Relaxed surfaces of LuCrO3 (Pnma)

Miller indices refer to the conventional cell with roughly a = 5.5 Å, b = 7.5 Å, c = 5.2 Å. A slab's termination, or an adsorbate's site, needn't be the most stable one. Unless it was free, the lattice is the bulk crystal's, which may come from another functional.

A (121) slab with OH added as an adsorbate (12 Cr, 1 H, 12 Lu and 37 O atoms, net moment 1 μB), relaxed in r2SCAN+U with the first 20 atoms held:
62
Lattice="7.5477 0 0 -0.4724 10.619 0 0 0 22.8055" pbc="T T F"
O 6.795 8.978 6.468
O 3.653 1.787 6.578
O 7.383 3.42 6.646
O 3.871 7.042 6.656
O 1.924 5.093 6.93
Lu 1.9 2.838 7.298
Lu 5.515 2.739 7.412
Cr 3.963 0.142 7.519
Cr 0.101 5.108 7.526
O 1.701 9.988 7.474
Cr -0.257 10.4 7.47
O 5.912 0.607 7.592
Cr 3.691 5.414 7.588
Lu 5.678 7.731 7.667
Lu 2.114 7.875 7.677
O 5.676 5.245 7.926
O 0.221 6.968 8.356
O 4.087 9.024 8.51
O 0.859 1.477 8.618
O 3.492 3.659 8.567
O 3.102 6.411 9.087
O 0.509 4.291 9.185
O 7.053 9.558 9.183
O 3.751 0.867 9.274
O 5.89 2.605 9.546
Lu 5.829 0.221 9.838
Lu 1.864 0.081 10.043
O 5.647 7.295 10.127
Cr 3.769 7.921 10.135
Cr 0.233 2.606 10.152
Cr 4.009 2.616 10.175
Cr -0.016 7.898 10.155
O 1.875 8.527 10.173
Lu 6.146 5.13 10.255
Lu 2.17 5.014 10.471
O 2.121 2.625 10.77
O 4.25 4.373 11.041
O -0.027 0.909 11.096
O 0.46 6.242 11.16
O 4.418 9.444 11.203
O 7.158 3.744 11.673
O 4.515 1.621 11.809
O 3.439 6.827 11.782
O -0.24 8.827 11.955
O 1.876 10.523 12.321
Lu 5.39 7.988 12.601
Lu 1.873 8.137 12.568
O 2.068 4.629 12.722
Cr 3.863 10.461 12.708
Cr 0.371 0.087 12.755
Cr 4.028 5.09 12.785
O 5.817 5.886 12.775
Lu 2.522 2.504 12.903
Cr 0.189 5.373 12.941
Lu 6.212 2.468 13.155
O 6.101 0.135 13.378
O 0.71 1.702 13.646
O 3.641 8.806 13.632
O 4.333 3.498 13.768
O 0.662 6.806 13.76
O 7.196 4.204 14.325
H 6.485 4.667 14.787

A (121) slab with O added as an adsorbate (12 Cr, 12 Lu and 37 O atoms, net moment 2 μB), relaxed in r2SCAN+U with the first 20 atoms held:
61
Lattice="7.5477 0 0 -0.4724 10.619 0 0 0 22.8055" pbc="T T F"
O 6.795 8.978 6.468
O 3.653 1.787 6.578
O 7.383 3.42 6.646
O 3.871 7.042 6.656
O 1.924 5.093 6.93
Lu 1.9 2.838 7.298
Lu 5.515 2.739 7.412
Cr 3.963 0.142 7.519
Cr 0.101 5.108 7.526
O 1.701 9.988 7.474
Cr -0.257 10.4 7.47
O 5.912 0.607 7.592
Cr 3.691 5.414 7.588
Lu 5.678 7.731 7.667
Lu 2.114 7.875 7.677
O 5.676 5.245 7.926
O 0.221 6.968 8.356
O 4.087 9.024 8.51
O 0.859 1.477 8.618
O 3.492 3.659 8.567
O 3.099 6.412 9.087
O 0.513 4.287 9.182
O 7.055 9.564 9.186
O 3.749 0.868 9.273
O 5.892 2.601 9.546
Lu 5.827 0.222 9.839
Lu 1.862 0.083 10.043
Cr 0.236 2.604 10.147
O 5.649 7.299 10.13
Cr 3.772 7.918 10.134
Cr 4.01 2.619 10.169
Cr -0.012 7.893 10.156
O 1.879 8.53 10.182
Lu 6.168 5.142 10.273
Lu 2.161 5.023 10.478
O 2.122 2.621 10.768
O 4.253 4.371 11.043
O -0.031 0.912 11.105
O 0.474 6.255 11.148
O 4.423 9.438 11.203
O 7.162 3.738 11.671
O 4.522 1.604 11.794
O 3.454 6.813 11.785
O -0.246 8.823 11.974
O 1.869 10.534 12.325
Lu 1.857 8.107 12.547
Lu 5.382 7.973 12.596
O 2.065 4.619 12.731
Cr 3.854 10.446 12.707
Cr 0.363 0.082 12.761
Cr 4.041 5.072 12.79
O 5.847 5.861 12.753
Lu 2.518 2.477 12.892
Lu 6.192 2.444 13.138
Cr 0.17 5.27 13.055
O 6.091 0.131 13.381
O 3.627 8.791 13.62
O 0.698 1.701 13.659
O 4.332 3.47 13.745
O 0.696 6.733 13.74
O 7.286 4.226 14.196

A (121) slab with O2H added as an adsorbate (12 Cr, 1 H, 12 Lu and 38 O atoms, net moment 1 μB), relaxed in r2SCAN+U with the first 20 atoms held:
63
Lattice="7.5477 0 0 -0.4724 10.619 0 0 0 22.8055" pbc="T T F"
O 6.795 8.978 6.468
O 3.653 1.787 6.578
O 7.383 3.42 6.646
O 3.871 7.042 6.656
O 1.924 5.093 6.93
Lu 1.9 2.838 7.298
Lu 5.515 2.739 7.412
Cr 3.963 0.142 7.519
Cr 0.101 5.108 7.526
O 1.701 9.988 7.474
Cr -0.257 10.4 7.47
O 5.912 0.607 7.592
Cr 3.691 5.414 7.588
Lu 5.678 7.731 7.667
Lu 2.114 7.875 7.677
O 5.676 5.245 7.926
O 0.221 6.968 8.356
O 4.087 9.024 8.51
O 0.859 1.477 8.618
O 3.492 3.659 8.567
O 3.102 6.409 9.09
O 0.506 4.295 9.188
O 7.058 9.565 9.183
O 3.749 0.865 9.277
O 5.886 2.597 9.55
Lu 5.83 0.215 9.831
Lu 1.861 0.081 10.044
O 5.65 7.305 10.107
Cr -0.013 7.902 10.15
Cr 3.772 7.922 10.136
Cr 0.231 2.608 10.15
Cr 4.003 2.615 10.17
O 1.879 8.53 10.169
Lu 6.148 5.144 10.271
Lu 2.163 5.015 10.473
O 2.119 2.626 10.774
O 4.247 4.366 11.043
O 7.506 0.919 11.106
O 0.472 6.254 11.165
O 4.422 9.443 11.207
O 7.17 3.743 11.673
O 4.497 1.627 11.823
O 3.443 6.826 11.783
O -0.238 8.842 11.941
O 1.876 10.526 12.324
Lu 5.403 8.009 12.619
Lu 1.866 8.129 12.572
O 2.083 4.634 12.734
O 5.826 5.899 12.687
Cr 3.853 10.455 12.709
Cr 0.38 0.084 12.753
Cr 4.03 5.117 12.765
Lu 2.531 2.519 12.906
Cr 0.17 5.397 12.951
Lu 6.216 2.428 13.099
O 6.105 0.118 13.37
O 0.713 1.72 13.631
O 3.636 8.807 13.632
O 4.377 3.524 13.79
O 0.684 6.821 13.773
O 7.17 4.204 14.306
H 5.407 4.36 14.947
O 6.256 4.796 15.235

A (121) slab with O2H added as an adsorbate (12 Cr, 1 H, 12 Lu and 38 O atoms, net moment 1 μB), relaxed in r2SCAN+U with the first 20 atoms held:
63
Lattice="7.5477 0 0 -0.4724 10.619 0 0 0 22.8055" pbc="T T F"
O 6.795 8.978 6.468
O 3.653 1.787 6.578
O 7.383 3.42 6.646
O 3.871 7.042 6.656
O 1.924 5.093 6.93
Lu 1.9 2.838 7.298
Lu 5.515 2.739 7.412
Cr 3.963 0.142 7.519
Cr 0.101 5.108 7.526
O 1.701 9.988 7.474
Cr -0.257 10.4 7.47
O 5.912 0.607 7.592
Cr 3.691 5.414 7.588
Lu 5.678 7.731 7.667
Lu 2.114 7.875 7.677
O 5.676 5.245 7.926
O 0.221 6.968 8.356
O 4.087 9.024 8.51
O 0.859 1.477 8.618
O 3.492 3.659 8.567
O 3.108 6.418 9.085
O 0.508 4.286 9.185
O 7.052 9.556 9.183
O 3.748 0.866 9.277
O 5.886 2.601 9.547
Lu 5.825 0.216 9.835
Lu 1.863 0.084 10.05
O 5.65 7.293 10.122
Cr 3.774 7.925 10.137
Cr 0.229 2.601 10.158
Cr 4.004 2.612 10.184
Lu 6.152 5.129 10.25
Cr -0.017 7.9 10.153
O 1.877 8.529 10.176
Lu 2.183 5.009 10.446
O 2.116 2.621 10.789
O 4.259 4.376 11.031
O -0.035 0.901 11.09
O 0.476 6.246 11.149
O 4.42 9.444 11.209
O 7.142 3.734 11.68
O 4.504 1.625 11.817
O 3.466 6.838 11.788
O -0.253 8.813 11.961
O 1.859 10.515 12.326
Lu 5.378 7.978 12.614
Lu 1.876 8.137 12.568
Cr 0.35 0.077 12.749
O 2.088 4.663 12.675
Cr 3.844 10.464 12.706
Cr 4.05 5.092 12.774
O 5.844 5.865 12.779
Lu 2.473 2.546 12.949
Cr 0.212 5.395 12.91
Lu 6.178 2.457 13.158
O 6.079 0.148 13.376
O 0.665 1.686 13.638
O 3.636 8.809 13.64
O 4.325 3.505 13.766
O 0.719 6.801 13.788
O 7.349 4.247 14.332
O 0.979 3.927 15.097
H 1.288 4.825 15.312

A (121) slab with O2H added as an adsorbate (12 Cr, 1 H, 12 Lu and 38 O atoms, net moment 1 μB), relaxed in r2SCAN+U with the first 20 atoms held:
63
Lattice="7.5477 0 0 -0.4724 10.619 0 0 0 22.8055" pbc="T T F"
O 6.795 8.978 6.468
O 3.653 1.787 6.578
O 7.383 3.42 6.646
O 3.871 7.042 6.656
O 1.924 5.093 6.93
Lu 1.9 2.838 7.298
Lu 5.515 2.739 7.412
Cr 3.963 0.142 7.519
Cr 0.101 5.108 7.526
O 1.701 9.988 7.474
Cr -0.257 10.4 7.47
O 5.912 0.607 7.592
Cr 3.691 5.414 7.588
Lu 5.678 7.731 7.667
Lu 2.114 7.875 7.677
O 5.676 5.245 7.926
O 0.221 6.968 8.356
O 4.087 9.024 8.51
O 0.859 1.477 8.618
O 3.492 3.659 8.567
O 3.106 6.416 9.087
O 0.507 4.291 9.185
O 7.056 9.564 9.188
O 3.748 0.863 9.272
O 5.888 2.598 9.544
Lu 5.826 0.219 9.841
Lu 1.86 0.086 10.049
Cr 0.229 2.607 10.15
O 5.653 7.297 10.13
Cr 3.774 7.922 10.14
Cr 4.006 2.614 10.163
Cr -0.012 7.9 10.156
O 1.879 8.535 10.181
Lu 6.154 5.135 10.269
Lu 2.171 5.019 10.465
O 2.118 2.62 10.76
O 4.25 4.366 11.037
O -0.032 0.919 11.115
O 0.475 6.251 11.162
O 4.43 9.436 11.212
O 7.156 3.733 11.668
O 4.509 1.6 11.783
O 3.455 6.825 11.788
O -0.249 8.843 11.958
O 1.865 10.535 12.341
Lu 5.398 7.956 12.614
Lu 1.872 8.128 12.571
O 2.076 4.635 12.701
Cr 3.857 10.448 12.71
Cr 0.356 0.079 12.767
Cr 4.032 5.078 12.784
O 5.83 5.842 12.761
Lu 2.512 2.503 12.885
Cr 0.207 5.378 12.961
Lu 6.156 2.456 13.109
O 6.09 0.154 13.382
O 3.648 8.798 13.63
O 0.687 1.704 13.699
O 4.313 3.455 13.727
O 0.645 6.84 13.759
O 7.242 4.209 14.326
H 0.752 2.824 14.981
O 0.75 3.792 15.2

A (121) slab with OH added as an adsorbate (12 Cr, 1 H, 12 Lu and 37 O atoms, net moment 1 μB), relaxed in r2SCAN+U with the first 20 atoms held:
62
Lattice="7.5477 0 0 -0.4724 10.619 0 0 0 22.8055" pbc="T T F"
O 6.795 8.978 6.468
O 3.653 1.787 6.578
O 7.383 3.42 6.646
O 3.871 7.042 6.656
O 1.924 5.093 6.93
Lu 1.9 2.838 7.298
Lu 5.515 2.739 7.412
Cr 3.963 0.142 7.519
Cr 0.101 5.108 7.526
O 1.701 9.988 7.474
Cr -0.257 10.4 7.47
O 5.912 0.607 7.592
Cr 3.691 5.414 7.588
Lu 5.678 7.731 7.667
Lu 2.114 7.875 7.677
O 5.676 5.245 7.926
O 0.221 6.968 8.356
O 4.087 9.024 8.51
O 0.859 1.477 8.618
O 3.492 3.659 8.567
O 3.102 6.411 9.083
O 0.524 4.29 9.189
O 7.053 9.576 9.195
O 3.741 0.856 9.272
O 5.884 2.596 9.554
Lu 5.798 0.171 9.843
Lu 1.851 0.08 10.04
O 5.652 7.279 10.036
Cr 0.231 2.605 10.133
Cr 3.784 7.906 10.15
Cr 4.003 2.611 10.152
Cr -0.032 7.908 10.154
O 1.87 8.543 10.167
Lu 6.152 5.14 10.293
Lu 2.228 5.009 10.467
O 2.114 2.603 10.751
O 7.442 0.931 11.141
O 4.263 4.344 11.072
O 0.548 6.278 11.124
O 4.444 9.383 11.253
O 7.227 3.713 11.683
O 4.475 1.573 11.768
O 3.464 6.799 11.771
O -0.315 8.801 11.999
O 1.815 10.581 12.311
O 5.909 5.795 12.584
Lu 1.793 8.079 12.575
Cr 3.796 10.42 12.693
Cr 0.325 0.037 12.764
O 2.153 4.603 12.757
Cr 0.293 5.413 12.817
Lu 5.276 7.889 12.812
Lu 6.178 2.323 12.941
Lu 2.466 2.463 12.855
Cr 4.109 5.09 12.892
O 6.049 0.095 13.384
O 0.634 1.748 13.648
O 4.419 3.495 13.643
O 3.505 8.864 13.663
O 0.775 6.811 13.857
O 4.148 6.275 14.299
H 3.282 6.503 14.672

A (121) slab with OH added as an adsorbate (12 Cr, 1 H, 12 Lu and 37 O atoms, net moment 1 μB), relaxed in r2SCAN+U with the first 20 atoms held:
62
Lattice="7.5477 0 0 -0.4724 10.619 0 0 0 22.8055" pbc="T T F"
O 6.795 8.978 6.468
O 3.653 1.787 6.578
O 7.383 3.42 6.646
O 3.871 7.042 6.656
O 1.924 5.093 6.93
Lu 1.9 2.838 7.298
Lu 5.515 2.739 7.412
Cr 3.963 0.142 7.519
Cr 0.101 5.108 7.526
O 1.701 9.988 7.474
Cr -0.257 10.4 7.47
O 5.912 0.607 7.592
Cr 3.691 5.414 7.588
Lu 5.678 7.731 7.667
Lu 2.114 7.875 7.677
O 5.676 5.245 7.926
O 0.221 6.968 8.356
O 4.087 9.024 8.51
O 0.859 1.477 8.618
O 3.492 3.659 8.567
O 3.102 6.411 9.083
O 0.523 4.29 9.189
O 7.054 9.574 9.196
O 3.742 0.857 9.272
O 5.885 2.596 9.554
Lu 5.799 0.171 9.842
Lu 1.851 0.081 10.041
O 5.652 7.278 10.045
Cr 0.231 2.604 10.134
Cr 3.783 7.908 10.148
Cr 4.005 2.611 10.152
Cr -0.031 7.907 10.157
O 1.869 8.543 10.169
Lu 6.155 5.139 10.293
Lu 2.229 5.006 10.464
O 2.115 2.6 10.748
O 7.443 0.929 11.141
O 4.266 4.343 11.073
O 0.548 6.276 11.129
O 4.443 9.385 11.254
O 7.228 3.712 11.684
O 4.474 1.575 11.77
O 3.464 6.802 11.763
O -0.315 8.794 12.012
O 1.815 10.586 12.314
O 5.912 5.79 12.606
Lu 1.796 8.077 12.579
O 2.155 4.594 12.749
Cr 3.797 10.421 12.695
Cr 0.323 0.037 12.767
Cr 0.302 5.408 12.821
Lu 5.267 7.881 12.807
Lu 6.176 2.325 12.945
Lu 2.462 2.453 12.85
Cr 4.104 5.082 12.894
O 6.046 0.099 13.386
O 0.631 1.745 13.65
O 4.415 3.491 13.649
O 3.503 8.864 13.661
O 0.82 6.789 13.87
O 4.102 6.28 14.284
H 3.215 6.514 14.609

A (121) slab with OH added as an adsorbate (12 Cr, 1 H, 12 Lu and 37 O atoms, net moment 1 μB), relaxed in r2SCAN+U with the first 20 atoms held:
62
Lattice="7.5477 0 0 -0.4724 10.619 0 0 0 22.8055" pbc="T T F"
O 6.795 8.978 6.468
O 3.653 1.787 6.578
O 7.383 3.42 6.646
O 3.871 7.042 6.656
O 1.924 5.093 6.93
Lu 1.9 2.838 7.298
Lu 5.515 2.739 7.412
Cr 3.963 0.142 7.519
Cr 0.101 5.108 7.526
O 1.701 9.988 7.474
Cr -0.257 10.4 7.47
O 5.912 0.607 7.592
Cr 3.691 5.414 7.588
Lu 5.678 7.731 7.667
Lu 2.114 7.875 7.677
O 5.676 5.245 7.926
O 0.221 6.968 8.356
O 4.087 9.024 8.51
O 0.859 1.477 8.618
O 3.492 3.659 8.567
O 3.106 6.416 9.088
O 0.526 4.291 9.192
O 7.052 9.568 9.2
O 3.743 0.854 9.26
O 5.898 2.616 9.545
Lu 5.793 0.182 9.859
Lu 1.853 0.096 10.038
O 5.658 7.265 10.026
Cr 0.239 2.601 10.149
Cr 4.015 2.602 10.148
Cr -0.044 7.911 10.164
Cr 3.802 7.91 10.154
O 1.872 8.549 10.208
Lu 6.127 5.104 10.264
Lu 2.246 4.978 10.444
O 2.127 2.592 10.755
O 7.473 0.911 11.12
O 4.261 4.308 11.064
O 0.581 6.288 11.131
O 4.446 9.38 11.271
O 4.538 1.532 11.703
O 7.225 3.724 11.695
O 3.492 6.836 11.798
O -0.305 8.774 12.064
O 1.822 10.583 12.311
O 5.994 5.777 12.549
Lu 1.833 8.152 12.522
O 2.053 4.618 12.72
Cr 3.804 10.447 12.698
Cr 0.317 0.072 12.777
Cr 0.281 5.466 12.781
Lu 2.48 2.484 12.884
Cr 4.097 5.13 12.887
Lu 5.239 7.898 12.877
Lu 6.104 2.361 12.993
O 6.045 0.11 13.401
O 0.622 1.762 13.652
O 4.355 3.382 13.71
O 3.467 8.898 13.687
O 0.765 6.71 13.809
O 4.386 6.38 14.368
H 3.638 6.679 14.893

A (121) slab with O added as an adsorbate (12 Cr, 12 Lu and 37 O atoms), relaxed in r2SCAN+U with the first 20 atoms held:
61
Lattice="7.5477 0 0 -0.4724 10.619 0 0 0 22.8055" pbc="T T F"
O 6.795 8.978 6.468
O 3.653 1.787 6.578
O 7.383 3.42 6.646
O 3.871 7.042 6.656
O 1.924 5.093 6.93
Lu 1.9 2.838 7.298
Lu 5.515 2.739 7.412
Cr 3.963 0.142 7.519
Cr 0.101 5.108 7.526
O 1.701 9.988 7.474
Cr -0.257 10.4 7.47
O 5.912 0.607 7.592
Cr 3.691 5.414 7.588
Lu 5.678 7.731 7.667
Lu 2.114 7.875 7.677
O 5.676 5.245 7.926
O 0.221 6.968 8.356
O 4.087 9.024 8.51
O 0.859 1.477 8.618
O 3.492 3.659 8.567
O 3.095 6.415 9.077
O 0.534 4.289 9.192
O 7.048 9.561 9.201
O 3.744 0.857 9.263
O 5.896 2.619 9.552
Lu 5.792 0.174 9.853
Lu 1.853 0.087 10.037
Cr 0.244 2.596 10.139
O 5.65 7.255 10.06
Cr 3.78 7.908 10.141
Cr 4.014 2.606 10.155
Cr -0.043 7.9 10.17
O 1.861 8.548 10.209
Lu 6.129 5.094 10.278
Lu 2.267 4.989 10.456
O 2.126 2.577 10.747
O 7.468 0.904 11.124
O 4.271 4.319 11.104
O 0.576 6.271 11.136
O 4.446 9.372 11.258
O 4.517 1.535 11.715
O 7.253 3.702 11.696
O 3.43 6.813 11.736
O -0.316 8.745 12.085
O 1.81 10.578 12.324
O 6.017 5.723 12.563
Lu 1.833 8.101 12.564
O 2.083 4.562 12.732
Cr 3.808 10.425 12.693
Cr 0.294 0.039 12.776
Cr 0.264 5.444 12.782
Lu 5.2 7.814 12.803
Lu 2.436 2.395 12.86
Lu 6.108 2.352 12.972
Cr 3.985 5.046 13.024
O 6.031 0.13 13.394
O 0.589 1.737 13.655
O 4.297 3.364 13.72
O 3.496 8.87 13.658
O 0.755 6.659 13.828
O 4.164 6.249 14.151

A (121) slab with O added as an adsorbate (12 Cr, 12 Lu and 37 O atoms), relaxed in r2SCAN+U with the first 20 atoms held:
61
Lattice="7.5477 0 0 -0.4724 10.619 0 0 0 22.8055" pbc="T T F"
O 6.795 8.978 6.468
O 3.653 1.787 6.578
O 7.383 3.42 6.646
O 3.871 7.042 6.656
O 1.924 5.093 6.93
Lu 1.9 2.838 7.298
Lu 5.515 2.739 7.412
Cr 3.963 0.142 7.519
Cr 0.101 5.108 7.526
O 1.701 9.988 7.474
Cr -0.257 10.4 7.47
O 5.912 0.607 7.592
Cr 3.691 5.414 7.588
Lu 5.678 7.731 7.667
Lu 2.114 7.875 7.677
O 5.676 5.245 7.926
O 0.221 6.968 8.356
O 4.087 9.024 8.51
O 0.859 1.477 8.618
O 3.492 3.659 8.567
O 3.099 6.419 9.078
O 0.525 4.294 9.194
O 7.054 9.566 9.202
O 3.744 0.853 9.268
O 5.89 2.61 9.549
Lu 5.797 0.178 9.848
Lu 1.854 0.089 10.043
O 5.656 7.263 10.043
Cr 0.236 2.603 10.14
Cr 3.793 7.91 10.145
Cr 4.007 2.613 10.153
Cr -0.041 7.907 10.176
O 1.869 8.545 10.218
Lu 6.118 5.102 10.272
Lu 2.248 4.998 10.458
O 2.118 2.596 10.754
O 7.461 0.914 11.126
O 4.248 4.328 11.064
O 0.562 6.281 11.152
O 4.456 9.378 11.262
O 4.497 1.569 11.745
O 7.22 3.714 11.685
O 3.465 6.809 11.745
O -0.306 8.762 12.078
O 1.817 10.576 12.314
O 5.976 5.739 12.578
Lu 1.841 8.102 12.572
O 2.03 4.607 12.741
Cr 3.805 10.443 12.686
Cr 0.314 0.052 12.772
Cr 0.273 5.45 12.803
Lu 5.218 7.86 12.848
Lu 2.461 2.477 12.865
Lu 6.132 2.355 12.975
Cr 4.097 5.129 12.98
O 6.042 0.131 13.391
O 0.622 1.758 13.641
O 4.371 3.462 13.693
O 3.492 8.895 13.662
O 0.701 6.702 13.833
O 4.089 6.31 14.17

A (121) slab with O2H added as an adsorbate (12 Cr, 1 H, 12 Lu and 38 O atoms, net moment 1 μB), relaxed in r2SCAN+U with the first 20 atoms held:
63
Lattice="7.5477 0 0 -0.4724 10.619 0 0 0 22.8055" pbc="T T F"
O 6.795 8.978 6.468
O 3.653 1.787 6.578
O 7.383 3.42 6.646
O 3.871 7.042 6.656
O 1.924 5.093 6.93
Lu 1.9 2.838 7.298
Lu 5.515 2.739 7.412
Cr 3.963 0.142 7.519
Cr 0.101 5.108 7.526
O 1.701 9.988 7.474
Cr -0.257 10.4 7.47
O 5.912 0.607 7.592
Cr 3.691 5.414 7.588
Lu 5.678 7.731 7.667
Lu 2.114 7.875 7.677
O 5.676 5.245 7.926
O 0.221 6.968 8.356
O 4.087 9.024 8.51
O 0.859 1.477 8.618
O 3.492 3.659 8.567
O 3.108 6.41 9.087
O 0.516 4.292 9.189
O 7.055 9.573 9.189
O 3.738 0.855 9.271
O 5.881 2.603 9.55
Lu 5.802 0.183 9.841
Lu 1.85 0.077 10.049
Cr 0.228 2.607 10.135
O 5.66 7.286 10.097
Cr -0.011 7.908 10.144
Cr 3.999 2.611 10.152
Cr 3.78 7.909 10.156
O 1.882 8.54 10.167
Lu 6.125 5.126 10.288
Lu 2.211 5.011 10.467
O 2.11 2.605 10.754
O 7.459 0.934 11.135
O 4.239 4.337 11.076
O 0.516 6.27 11.126
O 4.446 9.395 11.246
O 7.196 3.717 11.682
O 4.495 1.561 11.753
O 3.458 6.798 11.776
O -0.253 8.85 11.948
O 1.844 10.594 12.342
O 5.844 5.784 12.637
Lu 1.821 8.051 12.628
Lu 5.427 7.913 12.71
Cr 3.82 10.425 12.697
Cr 0.353 0.069 12.767
O 2.102 4.613 12.753
Cr 0.234 5.422 12.822
Lu 2.468 2.473 12.858
Cr 4.047 5.097 12.904
Lu 6.159 2.337 12.956
O 6.074 0.095 13.379
O 4.399 3.475 13.644
O 0.633 1.767 13.655
O 3.567 8.855 13.673
O 0.583 6.889 13.817
O 3.695 6.112 14.373
O 4.734 6.964 14.882
H 4.185 7.785 14.972

A (121) slab with O2H added as an adsorbate (12 Cr, 1 H, 12 Lu and 38 O atoms, net moment 1 μB), relaxed in r2SCAN+U with the first 20 atoms held:
63
Lattice="7.5477 0 0 -0.4724 10.619 0 0 0 22.8055" pbc="T T F"
O 6.795 8.978 6.468
O 3.653 1.787 6.578
O 7.383 3.42 6.646
O 3.871 7.042 6.656
O 1.924 5.093 6.93
Lu 1.9 2.838 7.298
Lu 5.515 2.739 7.412
Cr 3.963 0.142 7.519
Cr 0.101 5.108 7.526
O 1.701 9.988 7.474
Cr -0.257 10.4 7.47
O 5.912 0.607 7.592
Cr 3.691 5.414 7.588
Lu 5.678 7.731 7.667
Lu 2.114 7.875 7.677
O 5.676 5.245 7.926
O 0.221 6.968 8.356
O 4.087 9.024 8.51
O 0.859 1.477 8.618
O 3.492 3.659 8.567
O 3.106 6.416 9.088
O 0.521 4.293 9.193
O 7.056 9.565 9.2
O 3.742 0.855 9.257
O 5.898 2.618 9.54
Lu 5.801 0.2 9.852
Lu 1.857 0.094 10.045
Cr 0.238 2.603 10.149
Cr 4.014 2.605 10.147
O 5.661 7.272 10.081
Cr -0.025 7.909 10.165
Cr 3.791 7.913 10.151
O 1.878 8.544 10.218
Lu 6.116 5.102 10.272
Lu 2.238 4.981 10.447
O 2.125 2.593 10.754
O 7.488 0.911 11.119
O 4.254 4.31 11.059
O 0.549 6.273 11.142
O 4.448 9.395 11.246
O 4.555 1.528 11.686
O 7.198 3.726 11.696
O 3.49 6.833 11.797
O -0.272 8.786 12.046
O 1.838 10.597 12.33
O 5.943 5.768 12.633
Lu 1.869 8.117 12.578
O 2.022 4.607 12.712
Lu 5.326 7.917 12.749
Cr 3.821 10.452 12.688
Cr 0.333 0.084 12.78
Cr 0.26 5.452 12.8
Lu 2.471 2.468 12.884
Cr 4.05 5.113 12.905
Lu 6.096 2.362 12.999
O 6.061 0.106 13.389
O 0.615 1.765 13.661
O 4.331 3.35 13.704
O 3.526 8.892 13.671
O 0.713 6.712 13.812
O 3.792 6.116 14.515
O 4.92 6.998 14.885
H 4.384 7.738 15.222

A (121) slab with O2H added as an adsorbate (12 Cr, 1 H, 12 Lu and 38 O atoms, net moment 1 μB), relaxed in r2SCAN+U with the first 20 atoms held:
63
Lattice="7.5477 0 0 -0.4724 10.619 0 0 0 22.8055" pbc="T T F"
O 6.795 8.978 6.468
O 3.653 1.787 6.578
O 7.383 3.42 6.646
O 3.871 7.042 6.656
O 1.924 5.093 6.93
Lu 1.9 2.838 7.298
Lu 5.515 2.739 7.412
Cr 3.963 0.142 7.519
Cr 0.101 5.108 7.526
O 1.701 9.988 7.474
Cr -0.257 10.4 7.47
O 5.912 0.607 7.592
Cr 3.691 5.414 7.588
Lu 5.678 7.731 7.667
Lu 2.114 7.875 7.677
O 5.676 5.245 7.926
O 0.221 6.968 8.356
O 4.087 9.024 8.51
O 0.859 1.477 8.618
O 3.492 3.659 8.567
O 3.105 6.416 9.087
O 0.522 4.292 9.192
O 7.056 9.565 9.2
O 3.742 0.854 9.258
O 5.898 2.617 9.54
Lu 5.8 0.198 9.852
Lu 1.856 0.093 10.045
Cr 0.237 2.602 10.149
Cr 4.013 2.605 10.147
O 5.661 7.271 10.073
Cr -0.027 7.91 10.167
Cr 3.792 7.913 10.151
O 1.878 8.545 10.219
Lu 6.116 5.102 10.271
Lu 2.237 4.981 10.446
O 2.124 2.593 10.755
O 7.487 0.91 11.118
O 4.253 4.311 11.058
O 0.547 6.272 11.141
O 4.447 9.395 11.248
O 4.554 1.529 11.687
O 7.197 3.725 11.695
O 3.489 6.833 11.793
O -0.273 8.785 12.048
O 1.837 10.596 12.33
O 5.944 5.769 12.63
Lu 1.87 8.118 12.579
O 2.021 4.61 12.713
Cr 3.82 10.451 12.689
Cr 0.332 0.084 12.779
Cr 0.26 5.454 12.799
Lu 5.319 7.918 12.762
Lu 2.471 2.472 12.885
Cr 4.052 5.117 12.901
Lu 6.094 2.363 12.998
O 6.059 0.109 13.389
O 0.614 1.766 13.659
O 4.332 3.355 13.703
O 3.525 8.896 13.672
O 0.712 6.714 13.811
O 3.798 6.144 14.495
O 4.944 6.989 14.895
H 4.43 7.713 15.291

A (121) slab (12 Cr, 12 Lu and 36 O atoms), relaxed in r2SCAN+U with the first 20 atoms held:
60
Lattice="7.5477 0 0 -0.4724 10.619 0 0 0 22.8055" pbc="T T F"
O 6.795 8.978 6.468
O 3.653 1.787 6.578
O 7.383 3.42 6.646
O 3.871 7.042 6.656
O 1.924 5.093 6.93
Lu 1.9 2.838 7.298
Lu 5.515 2.739 7.412
Cr 3.963 0.142 7.519
Cr 0.101 5.108 7.526
O 1.701 9.988 7.474
Cr -0.257 10.4 7.47
O 5.912 0.607 7.592
Cr 3.691 5.414 7.588
Lu 5.678 7.731 7.667
Lu 2.114 7.875 7.677
O 5.676 5.245 7.926
O 0.221 6.968 8.356
O 4.087 9.024 8.51
O 0.859 1.477 8.618
O 3.492 3.659 8.567
O 3.109 6.41 9.088
O 0.517 4.287 9.185
O 7.052 9.57 9.187
O 3.739 0.861 9.266
O 5.889 2.604 9.542
Lu 5.811 0.206 9.842
Lu 1.854 0.083 10.058
O 5.656 7.289 10.145
Cr 0.231 2.606 10.153
Cr 4.005 2.606 10.153
Lu 6.156 5.129 10.247
Cr -0.005 7.915 10.153
Cr 3.769 7.915 10.152
O 1.881 8.542 10.16
Lu 2.198 5.006 10.462
O 2.121 2.607 10.763
O 4.271 4.351 11.038
O 7.493 0.924 11.12
O 0.485 6.26 11.118
O 4.429 9.421 11.217
O 4.518 1.553 11.738
O 7.15 3.735 11.687
O 3.45 6.806 11.794
O -0.232 8.862 11.95
O 1.862 10.585 12.378
Lu 5.423 7.956 12.628
Lu 1.859 8.1 12.637
O 2.098 4.605 12.713
Cr 3.846 10.417 12.716
Cr 0.361 0.102 12.778
Cr 4.047 5.069 12.785
Cr 0.246 5.431 12.835
O 5.836 5.843 12.831
Lu 2.495 2.472 12.893
Lu 6.11 2.373 13.007
O 6.087 0.117 13.374
O 3.666 8.79 13.649
O 0.627 1.791 13.659
O 4.357 3.425 13.726
O 0.742 6.853 13.837
